Relaxed structures: Pmmm KAuO2(010) on F-43m GaAs(110)

4 cells of KAuO2(010) on 3 of GaAs(110), with [001] along [001]; the film is strained by −0.9% and −2.7% in the plane and +2.2% along its normal. The learned potential PET-MAD placed the film on the substrate, for up to three pairs of terminations. DFT then relaxed up to 6 Å on each side of the interface, with the rest of the substrate held and the rest of the film rigid, and the same atoms of each slab alone.

The interface (36 As, 28 Au, 36 Ga, 28 K and 56 O atoms), relaxed in r2SCAN+rVV10:
184
Lattice="0 5.6497 0 -11.9848 0 0 0 0 64" pbc="T T F"
As -7.998 1.229 7.359
As -4.003 1.229 7.359
As -0.008 1.229 7.359
Ga -9.995 2.421 8.028
Ga -6 2.421 8.028
Ga -2.005 2.421 8.028
Ga -7.991 0.015 9.512
Ga -3.996 0.015 9.512
Ga -0.001 0.015 9.512
As -9.99 4.246 9.612
As -5.995 4.246 9.612
As -2 4.246 9.612
As -7.991 1.387 11.578
As -3.996 1.387 11.578
As -0.001 1.387 11.578
Ga -9.987 2.811 11.61
Ga -5.992 2.811 11.61
Ga -1.998 2.811 11.61
Ga -7.99 0 13.592
Ga -3.995 0 13.592
Ga 0 0 13.592
As -9.987 4.237 13.592
As -5.992 4.237 13.592
As -1.997 4.237 13.592
As -7.99 1.412 15.589
As -3.995 1.412 15.589
As 0 1.412 15.589
Ga -9.987 2.825 15.589
Ga -5.992 2.825 15.589
Ga -1.997 2.825 15.589
Ga -7.99 0 17.587
Ga -3.995 0 17.587
Ga 0 0 17.587
As -9.987 4.237 17.587
As -5.992 4.237 17.587
As -1.997 4.237 17.587
As -7.99 1.412 19.584
As -3.995 1.412 19.584
As 0 1.412 19.584
Ga -9.987 2.825 19.584
Ga -5.992 2.825 19.584
Ga -1.997 2.825 19.584
Ga -7.99 0 21.581
Ga -3.995 0 21.581
Ga 0 0 21.581
As -9.987 4.237 21.581
As -5.992 4.237 21.581
As -1.997 4.237 21.581
As -7.99 1.412 23.579
As -3.995 1.412 23.579
As 0 1.412 23.579
Ga -9.987 2.825 23.579
Ga -5.992 2.825 23.579
Ga -1.997 2.825 23.579
As -9.987 4.218 25.598
As -5.992 4.216 25.599
As -1.998 4.219 25.596
Ga -7.989 5.638 25.561
Ga -3.995 5.642 25.567
Ga 0 5.643 25.57
As -11.98 1.436 27.576
As -7.988 1.417 27.572
As -4.001 1.427 27.577
Ga -9.982 2.859 27.667
Ga -5.995 2.853 27.667
Ga -2 2.863 27.663
Ga -7.972 5.188 29.097
Ga -4.038 5.234 29.145
Ga -11.961 5.269 29.166
As -9.983 4.063 29.836
As -1.997 4.114 29.802
As -5.999 4.023 29.857
K -2.423 1.643 31.949
K -8.435 1.69 31.928
O -9.932 0.134 33.413
O -6.933 0.133 33.404
O -3.939 0.122 33.387
O -0.939 0.123 33.419
Au -5.438 4.453 33.441
O -9.92 3.142 33.538
O -6.944 3.142 33.53
O -3.934 3.135 33.509
O -0.945 3.136 33.536
Au -11.426 4.453 33.453
Au -8.432 4.469 33.503
Au -2.439 4.456 33.501
K -11.425 1.609 35.163
K -5.435 1.609 35.151
K -8.431 1.619 35.325
K -2.439 1.615 35.324
O -9.931 0.11 37.046
O -6.932 0.11 37.043
O -3.939 0.11 37.038
O -0.941 0.11 37.045
O -9.931 3.1 37.074
O -6.933 3.1 37.071
O -3.939 3.1 37.065
O -0.941 3.1 37.073
Au -11.428 4.429 37.057
Au -8.432 4.43 37.061
Au -5.436 4.429 37.051
Au -2.44 4.43 37.058
K -11.428 1.6 38.845
K -8.432 1.6 38.845
K -5.436 1.6 38.845
K -2.44 1.6 38.845
O -9.931 0.111 40.645
O -6.934 0.111 40.645
O -3.938 0.111 40.645
O -0.942 0.111 40.645
O -9.931 3.089 40.644
O -6.934 3.089 40.644
O -3.938 3.089 40.644
O -0.942 3.089 40.644
Au -11.429 4.425 40.645
Au -8.432 4.425 40.645
Au -5.436 4.425 40.645
Au -2.44 4.425 40.645
K -11.428 1.6 42.444
K -8.432 1.6 42.444
K -5.436 1.6 42.444
K -2.44 1.6 42.444
O -9.931 0.111 44.244
O -6.934 0.111 44.244
O -3.938 0.111 44.244
O -0.942 0.111 44.244
O -9.931 3.089 44.243
O -6.934 3.089 44.243
O -3.938 3.089 44.243
O -0.942 3.089 44.243
Au -11.429 4.425 44.244
Au -8.432 4.425 44.244
Au -5.436 4.425 44.244
Au -2.44 4.425 44.244
K -11.428 1.6 46.043
K -8.432 1.6 46.043
K -5.436 1.6 46.043
K -2.44 1.6 46.043
O -9.931 0.111 47.843
O -6.934 0.111 47.843
O -3.938 0.111 47.843
O -0.942 0.111 47.843
O -9.931 3.089 47.842
O -6.934 3.089 47.842
O -3.938 3.089 47.842
O -0.942 3.089 47.842
Au -11.429 4.425 47.843
Au -8.432 4.425 47.843
Au -5.436 4.425 47.843
Au -2.44 4.425 47.843
K -11.428 1.6 49.642
K -8.432 1.6 49.642
K -5.436 1.6 49.642
K -2.44 1.6 49.642
O -9.931 0.107 51.432
O -6.934 0.107 51.432
O -3.938 0.107 51.432
O -0.942 0.107 51.432
O -9.928 3.094 51.43
O -6.933 3.095 51.43
O -3.936 3.094 51.43
O -0.94 3.095 51.43
Au -11.427 4.426 51.428
Au -8.432 4.426 51.426
Au -5.435 4.426 51.428
Au -2.439 4.426 51.426
K -11.423 1.601 53.188
K -5.431 1.601 53.188
K -8.429 1.602 53.313
K -2.436 1.602 53.313
O -9.931 0.102 55.035
O -6.927 0.102 55.029
O -3.938 0.102 55.035
O -0.934 0.102 55.029
O -9.932 3.099 55.037
O -6.925 3.1 55.029
O -3.94 3.099 55.037
O -0.932 3.1 55.029
Au -11.424 4.426 54.985
Au -5.432 4.426 54.985
Au -8.428 4.425 55.057
Au -2.436 4.425 55.057
K -11.425 1.598 56.609
K -5.433 1.598 56.609

The strained slab of Pmmm KAuO2(010) alone (28 Au, 28 K and 56 O atoms), relaxed in r2SCAN+rVV10:
112
Lattice="0 5.6497 0 -11.9848 0 0 0 0 38.4" pbc="T T F"
K -8.429 1.601 6.89
K -2.437 1.601 6.889
O -9.924 0.098 8.415
O -6.934 0.098 8.414
O -3.932 0.098 8.415
O -0.942 0.098 8.413
O -9.924 3.103 8.415
O -6.934 3.103 8.415
O -3.932 3.103 8.415
O -0.942 3.103 8.413
Au -11.425 4.425 8.402
Au -5.433 4.425 8.403
Au -8.429 4.425 8.453
Au -2.436 4.425 8.453
K -11.426 1.6 10.124
K -5.434 1.6 10.125
K -8.429 1.6 10.282
K -2.437 1.6 10.282
O -9.93 0.105 12.01
O -6.932 0.105 12.01
O -3.938 0.105 12.01
O -0.939 0.105 12.009
O -9.93 3.095 12.01
O -6.932 3.095 12.01
O -3.938 3.095 12.01
O -0.939 3.095 12.01
Au -11.427 4.425 12.008
Au -8.431 4.425 12.014
Au -5.435 4.425 12.008
Au -2.439 4.425 12.014
K -11.428 1.6 13.805
K -8.432 1.6 13.805
K -5.436 1.6 13.805
K -2.44 1.6 13.805
O -9.931 0.11 15.605
O -6.934 0.11 15.605
O -3.938 0.11 15.605
O -0.942 0.11 15.605
O -9.931 3.089 15.604
O -6.934 3.089 15.604
O -3.938 3.089 15.604
O -0.942 3.089 15.604
Au -11.429 4.424 15.605
Au -8.432 4.424 15.605
Au -5.436 4.424 15.605
Au -2.44 4.424 15.605
K -11.428 1.6 17.404
K -8.432 1.6 17.404
K -5.436 1.6 17.404
K -2.44 1.6 17.404
O -9.931 0.11 19.204
O -6.934 0.11 19.204
O -3.938 0.11 19.204
O -0.942 0.11 19.204
O -9.931 3.089 19.203
O -6.934 3.089 19.203
O -3.938 3.089 19.203
O -0.942 3.089 19.203
Au -11.429 4.424 19.204
Au -8.432 4.424 19.204
Au -5.436 4.424 19.204
Au -2.44 4.424 19.204
K -11.428 1.6 21.003
K -8.432 1.6 21.003
K -5.436 1.6 21.003
K -2.44 1.6 21.003
O -9.931 0.11 22.802
O -6.934 0.11 22.802
O -3.938 0.11 22.802
O -0.942 0.11 22.802
O -9.931 3.089 22.802
O -6.934 3.089 22.802
O -3.938 3.089 22.802
O -0.942 3.089 22.802
Au -11.429 4.424 22.803
Au -8.432 4.424 22.803
Au -5.436 4.424 22.803
Au -2.44 4.424 22.803
K -11.428 1.6 24.602
K -8.432 1.6 24.602
K -5.436 1.6 24.602
K -2.44 1.6 24.602
O -9.931 0.107 26.392
O -6.934 0.106 26.392
O -3.938 0.107 26.392
O -0.942 0.106 26.392
O -9.928 3.094 26.39
O -6.933 3.094 26.39
O -3.936 3.094 26.39
O -0.94 3.094 26.39
Au -11.427 4.426 26.388
Au -8.432 4.425 26.386
Au -5.435 4.426 26.388
Au -2.439 4.425 26.386
K -11.423 1.601 28.148
K -5.431 1.601 28.148
K -8.429 1.601 28.273
K -2.436 1.601 28.273
Au -11.424 4.426 29.945
Au -5.432 4.426 29.945
O -9.931 0.101 29.994
O -6.927 0.101 29.988
O -3.938 0.101 29.994
O -0.934 0.101 29.988
O -9.932 3.099 29.997
O -6.925 3.1 29.989
O -3.94 3.099 29.997
O -0.932 3.1 29.989
Au -8.428 4.425 30.017
Au -2.436 4.425 30.017
K -11.425 1.598 31.569
K -5.433 1.598 31.569
